Relaxed surfaces of K11Zr24N36 (P-31m)

Miller indices refer to the conventional cell with roughly a = 11.4 Å, c = 9.1 Å. A slab's termination, or an adsorbate's site, needn't be the most stable one. Unless it was free, the lattice is the bulk crystal's, which may come from another functional.

A (0001) slab (22 K, 72 N and 48 Zr atoms), relaxed in r2SCAN with the first 59 atoms held:
142
Lattice="11.4167 0 0 -5.7084 9.8872 0 0 0 31.6199" pbc="T T F"
N 0 0 12.332
N 5.708 0 12.332
N 2.868 1.656 12.332
N 8.548 1.656 12.332
N 0 3.312 12.332
N 5.708 3.296 12.332
N -2.854 4.944 12.332
N 2.854 4.944 12.332
N 0 6.591 12.332
N 5.708 6.575 12.332
N -2.84 8.231 12.332
N 2.84 8.231 12.332
Zr 3.813 0 13.751
Zr 9.525 0 13.77
Zr 0.946 1.639 13.77
Zr 6.666 1.651 13.769
Zr -1.906 3.302 13.751
Zr 3.805 3.289 13.769
Zr 0.946 4.94 13.769
Zr 6.654 4.947 13.769
Zr -1.903 6.598 13.769
Zr 3.802 6.585 13.751
Zr -4.762 8.249 13.77
Zr 0.958 8.236 13.769
N 1.921 0 14.685
N 7.615 0 14.733
N 4.758 1.648 14.736
N -0.961 1.664 14.685
N 1.901 3.292 14.733
N 7.61 3.297 14.736
N -0.952 4.945 14.736
N 4.756 4.942 14.736
N -3.808 6.595 14.733
N 1.902 6.59 14.736
N -0.95 8.239 14.736
N 4.748 8.223 14.685
K 5.708 0 16.884
K 2.713 1.567 16.884
K 8.703 1.567 16.884
K 0 3.133 16.884
K 5.708 3.296 16.884
K -2.854 4.944 16.884
K 2.854 4.944 16.884
K 0 6.591 16.884
K 5.708 6.754 16.884
K -2.995 8.321 16.884
K 2.995 8.321 16.884
N 3.802 0 19.036
N 6.658 1.648 19.033
N -1.901 3.292 19.036
N 3.806 3.297 19.033
N 0.952 4.945 19.033
N 6.66 4.942 19.033
N -1.902 6.59 19.033
N 3.808 6.595 19.036
N 0.95 8.239 19.033
N 9.495 0 19.084
N 0.961 1.664 19.084
N -4.748 8.223 19.084
K 5.706 0 7.921
K 8.727 1.548 7.923
K 2.685 1.555 7.923
K 0.004 3.103 7.923
K 5.708 3.296 7.9
K -2.853 4.942 7.921
K 2.855 4.946 7.921
K 0 6.591 7.9
K 5.713 6.784 7.923
K -3.023 8.332 7.923
K 3.019 8.339 7.923
N 3.796 0 9.91
N 6.661 1.648 9.907
N -1.898 3.288 9.91
N 3.805 3.295 9.907
N 0.951 4.942 9.907
N 6.659 4.945 9.907
N -1.904 6.592 9.907
N 3.81 6.6 9.91
N 0.953 8.24 9.907
N 9.494 0 9.973
N 0.961 1.665 9.973
N -4.747 8.222 9.973
Zr 1.887 0 10.932
Zr -0.944 1.634 10.932
Zr 4.749 1.652 10.927
Zr 7.612 3.287 10.927
Zr -0.944 4.939 10.927
Zr 4.764 4.948 10.927
Zr 1.903 6.6 10.927
Zr -0.959 8.235 10.927
Zr 4.765 8.253 10.932
Zr 7.605 0 10.952
Zr 1.906 3.301 10.952
Zr -3.802 6.586 10.952
Zr 1.892 0 20.048
Zr -0.946 1.639 20.048
Zr 4.752 1.65 20.041
Zr 7.612 3.291 20.041
Zr -0.947 4.94 20.041
Zr 4.761 4.947 20.041
Zr 1.904 6.597 20.041
Zr -0.956 8.238 20.041
Zr 4.762 8.248 20.048
Zr 7.605 0 20.059
Zr 1.906 3.301 20.059
Zr -3.802 6.586 20.059
N 0 0 21.385
N 5.704 0 21.38
N 2.862 1.65 21.386
N 8.557 1.653 21.386
N -0.002 3.303 21.386
N 5.708 3.296 21.376
N -2.852 4.94 21.38
N 2.856 4.947 21.38
N 0 6.591 21.376
N 5.706 6.584 21.386
N -2.847 8.237 21.386
N 2.849 8.234 21.386
Zr 3.804 0 22.932
Zr 9.514 0 22.944
Zr 0.952 1.648 22.944
Zr 6.66 1.648 22.934
Zr -1.902 3.294 22.932
Zr 3.806 3.296 22.934
Zr 0.951 4.944 22.934
Zr 6.659 4.943 22.934
Zr -1.902 6.592 22.934
Zr 3.806 6.593 22.932
Zr -4.757 8.239 22.944
Zr 0.951 8.239 22.934
N 1.904 0 23.709
N 7.609 0 23.706
N -0.952 1.649 23.709
N 4.757 1.648 23.706
N 1.904 3.297 23.706
N 7.611 3.296 23.706
N -0.952 4.944 23.706
N 4.757 4.944 23.706
N -3.805 6.59 23.706
N 1.903 6.591 23.706
N -0.951 8.24 23.706
N 4.756 8.238 23.709

A (10-11) slab (22 K, 72 N and 48 Zr atoms), relaxed in r2SCAN with the first 51 atoms held:
142
Lattice="11.4167 0 0 5.7084 13.4405 0 0 0 28.9287" pbc="T T F"
N 3.806 2.114 12.058
N 9.516 2.119 12.058
N 4.758 9.007 12.245
N 10.456 8.985 12.197
Zr 3.813 7.128 12.637
N 2.868 4.949 12.715
N 8.548 4.949 12.715
Zr 9.525 7.141 12.651
K 5.708 11.675 12.709
Zr 1.906 2.777 12.786
Zr 7.612 2.774 12.764
K 11.417 11.556 12.819
N 0.952 0.902 13.175
N 6.66 0.904 13.173
N 13.338 7.761 13.324
N 7.615 7.793 13.359
N 5.708 3.743 13.826
N 11.417 3.731 13.837
Zr 6.666 5.926 13.769
Zr 12.363 5.936 13.761
Zr 4.763 1.554 13.887
Zr 10.471 1.56 13.882
K 8.703 10.403 13.881
K 14.13 10.403 13.881
N 9.516 13.13 14.295
N 15.223 13.132 14.289
N 10.456 6.537 14.451
N 4.758 6.583 14.477
N 2.854 2.531 14.942
N 8.563 2.531 14.942
Zr 3.805 4.721 14.878
Zr 9.51 4.699 14.873
K 5.708 9.251 14.942
Zr 1.903 0.34 15.006
Zr 7.615 0.362 15.011
N 6.658 11.919 15.406
N 12.377 11.965 15.433
N 7.61 5.37 15.594
N 13.318 5.371 15.589
N 5.708 1.33 16.047
Zr 6.654 3.501 16.002
Zr 12.362 3.507 15.997
K 8.703 8.098 16.003
K 14.13 8.098 16.003
N 11.417 1.318 16.058
Zr 10.471 12.566 16.123
Zr 16.168 12.575 16.115
N 15.218 10.708 16.525
N 9.495 10.741 16.56
N 4.756 4.159 16.709
N 10.465 4.158 16.711
K 5.392 3.28 7.871
N 4.383 0.674 7.998
Zr 14.996 11.598 8.076
Zr 9.385 12.388 8.225
N 14.09 9.781 8.305
N 8.323 9.699 8.382
Zr 7.456 7.801 8.616
Zr 13.178 7.805 8.61
K 2.348 2.15 8.701
N 6.623 5.831 8.677
N 12.37 5.908 8.7
N 13.528 12.531 8.873
N 7.53 12.699 9.021
K 8.573 2.104 9.119
N 11.532 8.596 9.449
Zr 6.81 10.849 9.363
N 5.771 8.501 9.495
Zr 12.431 10.818 9.452
Zr 10.584 6.349 9.635
Zr 4.894 6.361 9.653
N 16.124 11.346 9.72
N 3.828 4.568 9.817
N 9.543 4.581 9.854
N 10.489 11.45 9.865
K 5.728 0.751 10.298
N 8.567 7.408 10.349
N 14.305 7.447 10.335
Zr 9.534 9.617 10.274
K 11.45 0.748 10.419
Zr 15.28 9.522 10.4
Zr 7.656 5.133 10.51
Zr 13.369 5.115 10.495
N 6.685 3.335 10.889
N 12.374 3.362 10.941
N 7.658 10.28 11.181
N 13.362 10.269 11.188
N 5.704 6.188 11.54
N 11.398 6.2 11.527
Zr 6.681 8.428 11.624
Zr 12.33 8.412 11.641
K 14.297 12.943 11.593
K 8.656 13 11.587
Zr 4.752 3.887 11.679
Zr 10.476 3.925 11.7
N 2.833 0.14 17.112
N 8.595 0.104 17.196
Zr 3.767 2.284 17.165
Zr 9.545 2.327 17.171
K 5.638 6.78 17.185
K 11.391 6.822 17.164
Zr 13.309 11.313 17.204
Zr 7.639 11.352 17.172
N 6.66 9.444 17.502
N 12.369 9.475 17.597
N 1.868 2.939 17.807
N 7.606 2.953 17.816
Zr 0.957 1.091 18.347
Zr 6.608 1.142 18.295
N 11.398 12.334 18.341
Zr 4.703 10.146 18.434
Zr 10.457 10.13 18.426
N 5.748 12.301 18.389
K 8.645 5.531 18.533
K 2.915 5.54 18.593
N 9.552 8.286 18.833
N 4.739 1.757 18.934
N 3.855 8.3 18.888
N 10.432 1.669 18.952
Zr 15.048 13.245 19.137
N 14.274 11.167 19.245
Zr 7.539 8.893 19.262
N 8.456 11.137 19.27
Zr 13.254 8.994 19.372
Zr 9.54 13.283 19.424
K 5.788 4.277 19.718
N 6.621 7.082 19.667
N 12.364 7.12 19.693
N 7.66 0.486 20.021
N 1.854 0.397 20.13
K 11.987 4.238 20.133
Zr 6.817 11.864 20.164
N 11.614 9.926 20.34
Zr 12.188 12.054 20.35
N 5.943 9.91 20.375
Zr 10.67 7.639 20.507
Zr 4.975 7.691 20.545
K 8.888 2.912 20.885
N 10.011 5.769 20.905
N 4.213 5.889 21.048
N 10.582 12.933 21.073
K 3.81 1.892 21.827

A (11-20) slab (22 K, 72 N and 48 Zr atoms), relaxed in r2SCAN with the first 71 atoms held:
142
Lattice="9.1044 0 0 0 19.7744 0 0 0 27.9482" pbc="T T F"
Zr 7.667 1.639 11.592
N 2.353 1.664 11.578
N 2.403 4.945 11.586
Zr 7.667 4.94 11.593
N 2.403 8.239 11.588
Zr 7.667 8.236 11.581
N 2.403 11.535 11.588
Zr 7.667 11.538 11.581
N 2.403 14.83 11.586
Zr 7.667 14.835 11.593
N 2.353 18.11 11.578
Zr 7.667 18.136 11.592
N 0 0 12.538
K 4.552 3.133 12.538
N 0 3.312 12.538
N 0 6.591 12.538
K 4.552 6.591 12.538
N 0 9.887 12.538
K 4.552 9.887 12.538
N 0 13.183 12.538
K 4.552 13.183 12.538
N 0 16.462 12.538
K 4.552 16.641 12.538
Zr 1.438 1.639 13.484
N 6.752 1.664 13.499
Zr 1.437 4.94 13.484
N 6.701 4.945 13.49
Zr 1.437 8.236 13.496
N 6.701 8.239 13.488
Zr 1.437 11.538 13.496
N 6.701 11.535 13.488
Zr 1.437 14.835 13.484
N 6.701 14.83 13.49
Zr 1.438 18.136 13.484
N 6.752 18.11 13.499
Zr 7.667 0 14.43
N 2.401 3.292 14.439
Zr 7.686 3.302 14.445
N 2.403 6.59 14.44
Zr 7.667 6.598 14.442
N 2.401 9.887 14.445
Zr 7.686 9.887 14.434
N 2.403 13.184 14.44
Zr 7.667 13.176 14.442
N 2.401 16.482 14.439
Zr 7.686 16.473 14.445
N 2.353 0 14.46
K 4.552 1.567 15.252
K 4.552 18.208 15.252
N 0 1.656 15.407
N 0 4.944 15.393
K 4.552 4.944 15.393
N 0 8.231 15.378
N 0 11.543 15.378
N 0 14.831 15.393
K 4.552 14.831 15.393
N 0 18.118 15.407
K 4.552 8.321 15.533
K 4.552 11.454 15.533
N 6.704 0 16.34
Zr 1.437 3.289 16.344
N 6.701 3.297 16.345
Zr 1.419 6.585 16.34
N 6.704 6.595 16.346
N 6.752 9.887 16.325
Zr 1.419 13.189 16.34
N 6.704 13.18 16.346
Zr 1.437 16.486 16.344
N 6.701 16.478 16.345
Zr 1.419 0 16.351
Zr 1.438 9.887 16.355
N 6.937 4.94 7.924
N 6.931 8.238 7.934
N 6.931 11.537 7.934
N 6.937 14.834 7.924
N 6.833 1.647 7.981
N 6.833 18.127 7.981
Zr 7.685 0 8.734
Zr 7.685 3.274 8.746
Zr 7.715 6.582 8.743
Zr 7.715 9.887 8.74
Zr 7.715 13.192 8.743
Zr 7.685 16.5 8.746
K 4.712 4.888 9.231
K 4.712 14.886 9.231
K 4.727 8.225 9.28
K 4.727 11.55 9.28
K 4.714 1.569 9.559
K 4.714 18.205 9.559
N 0.091 1.656 9.832
N 0.091 18.118 9.832
N 0.094 4.959 9.864
N 0.102 8.242 9.864
N 0.102 11.533 9.864
N 0.094 14.815 9.864
N 6.748 0 10.633
N 6.699 3.292 10.648
N 6.7 6.592 10.632
N 6.7 9.887 10.631
N 6.7 13.183 10.632
N 6.699 16.482 10.648
Zr 1.236 0 10.788
Zr 1.218 3.297 10.783
Zr 1.233 6.592 10.793
Zr 1.236 9.887 10.798
Zr 1.233 13.183 10.793
Zr 1.218 16.477 10.783
Zr 7.856 4.96 17.145
Zr 7.856 14.814 17.145
Zr 7.863 1.652 17.15
Zr 7.842 8.238 17.152
Zr 7.842 11.536 17.152
Zr 7.863 18.122 17.15
N 2.405 1.648 17.289
N 2.336 4.931 17.292
N 2.316 8.236 17.26
N 2.316 11.538 17.26
N 2.336 14.844 17.292
N 2.405 18.127 17.289
N 9.001 0 18.064
N 8.993 3.299 18.102
N 8.999 6.592 18.053
N 9.018 9.887 18.104
N 8.999 13.182 18.053
N 8.993 16.476 18.102
K 4.388 0 18.591
K 4.427 3.796 18.679
K 4.427 15.978 18.679
Zr 1.432 1.678 19.185
Zr 1.363 4.982 19.188
Zr 1.411 8.284 19.151
Zr 1.411 11.49 19.151
Zr 1.363 14.792 19.188
Zr 1.432 18.096 19.185
N 2.148 0 20.023
N 2.187 3.332 20.011
N 2.187 16.443 20.011
N 1.907 6.631 20.204
N 1.907 13.144 20.204
N 2.047 9.887 20.282
K 3.065 7.889 22.006
K 3.065 11.885 22.006

A (10-10) slab (22 K, 72 N and 48 Zr atoms), relaxed in r2SCAN with the first 71 atoms held:
142
Lattice="9.1044 0 0 0 11.4167 0 0 0 33.7678" pbc="T T F"
Zr 7.667 0.946 12.72
N 2.403 0.952 12.725
N 0 2.854 12.724
K 4.552 2.854 12.724
Zr 1.437 4.763 12.727
N 6.701 4.756 12.722
N 2.403 6.66 12.722
Zr 7.667 6.654 12.727
N 0 8.563 12.724
K 4.552 8.563 12.724
Zr 1.437 10.471 12.72
N 6.701 10.465 12.725
N 0 0 14.371
K 4.552 0 14.371
Zr 1.437 1.903 14.378
N 6.701 1.902 14.37
N 2.401 3.808 14.375
Zr 7.686 3.802 14.365
N 0 5.708 14.355
Zr 1.419 7.615 14.365
N 6.704 7.609 14.375
N 2.403 9.515 14.37
Zr 7.667 9.514 14.378
K 4.552 5.708 14.534
N 2.403 0.95 16.019
Zr 7.667 0.958 16.016
N 0 2.84 16.011
N 6.752 4.748 16.003
Zr 1.438 4.762 16.029
N 2.353 6.669 16.003
Zr 7.667 6.654 16.029
N 0 8.577 16.011
Zr 1.437 10.459 16.016
N 6.701 10.467 16.019
K 4.552 2.995 16.101
K 4.552 8.422 16.101
N 0 0 17.667
K 4.552 0 17.667
Zr 1.419 1.896 17.667
N 6.704 1.907 17.667
N 2.353 3.787 17.667
Zr 7.667 3.816 17.667
N 0 5.708 17.667
Zr 1.438 7.6 17.667
N 6.752 7.63 17.667
N 2.401 9.51 17.667
Zr 7.686 9.521 17.667
K 4.552 2.995 19.234
K 4.552 8.422 19.234
N 2.403 0.95 19.315
Zr 7.667 0.958 19.318
N 0 2.84 19.323
N 6.752 4.748 19.331
Zr 1.438 4.762 19.306
N 2.353 6.669 19.331
Zr 7.667 6.654 19.306
N 0 8.577 19.323
Zr 1.437 10.459 19.318
N 6.701 10.467 19.315
K 4.552 5.708 20.8
N 0 0 20.963
K 4.552 0 20.963
Zr 1.437 1.903 20.956
N 6.701 1.902 20.964
N 2.401 3.808 20.96
Zr 7.686 3.802 20.969
N 0 5.708 20.979
Zr 1.419 7.615 20.969
N 6.704 7.609 20.96
N 2.403 9.515 20.964
Zr 7.667 9.514 20.956
K 4.552 5.708 7.218
N 6.966 2.154 7.729
N 2.138 9.263 7.729
N 2.357 3.58 7.808
N 6.748 7.837 7.808
N 0 0 8.016
Zr 1.353 1.81 7.978
Zr 7.875 3.909 7.992
N 0 5.708 8.025
Zr 1.23 7.508 7.992
Zr 7.752 9.606 7.978
K 4.609 2.645 8.998
K 4.496 8.772 8.998
Zr 7.666 1.019 9.348
Zr 1.552 4.657 9.345
Zr 7.553 6.76 9.345
Zr 1.438 10.398 9.348
N 2.38 0.935 9.416
N 0.051 2.869 9.407
N 6.697 4.748 9.365
N 2.408 6.669 9.365
N 9.054 8.547 9.407
N 6.724 10.482 9.416
K 4.552 0 10.92
K 4.552 5.708 10.986
N 0 0 11.139
N 6.722 1.935 11.071
N 2.42 3.768 11.097
N 6.684 7.648 11.097
N 2.383 9.481 11.071
Zr 1.441 1.891 11.151
Zr 7.678 3.838 11.15
N 0 5.708 11.177
Zr 1.426 7.579 11.15
Zr 7.663 9.526 11.151
Zr 7.674 0.978 22.529
N 0.007 2.849 22.532
Zr 1.436 4.733 22.525
Zr 7.668 6.684 22.525
N 9.097 8.567 22.532
Zr 1.43 10.438 22.529
N 2.396 0.907 22.602
N 6.707 4.797 22.603
N 2.397 6.62 22.603
N 6.708 10.509 22.602
K 4.556 2.864 22.656
K 4.549 8.553 22.656
N 0 0 24.309
N 6.681 1.914 24.307
N 2.427 3.794 24.305
N 0 5.708 24.316
N 6.678 7.623 24.305
N 2.423 9.503 24.307
K 4.552 0 24.445
Zr 1.503 1.82 24.36
Zr 7.603 3.891 24.366
K 4.552 5.708 24.399
Zr 1.502 7.526 24.366
Zr 7.602 9.597 24.36
Zr 7.795 1.035 25.693
N 0.001 2.857 25.673
Zr 1.316 4.673 25.692
Zr 7.788 6.744 25.692
N 9.103 8.56 25.673
Zr 1.31 10.381 25.693
N 2.337 0.72 25.895
N 6.755 4.989 25.892
N 2.35 6.428 25.892
N 6.767 10.697 25.895
K 4.563 2.884 26.445
K 4.541 8.533 26.445
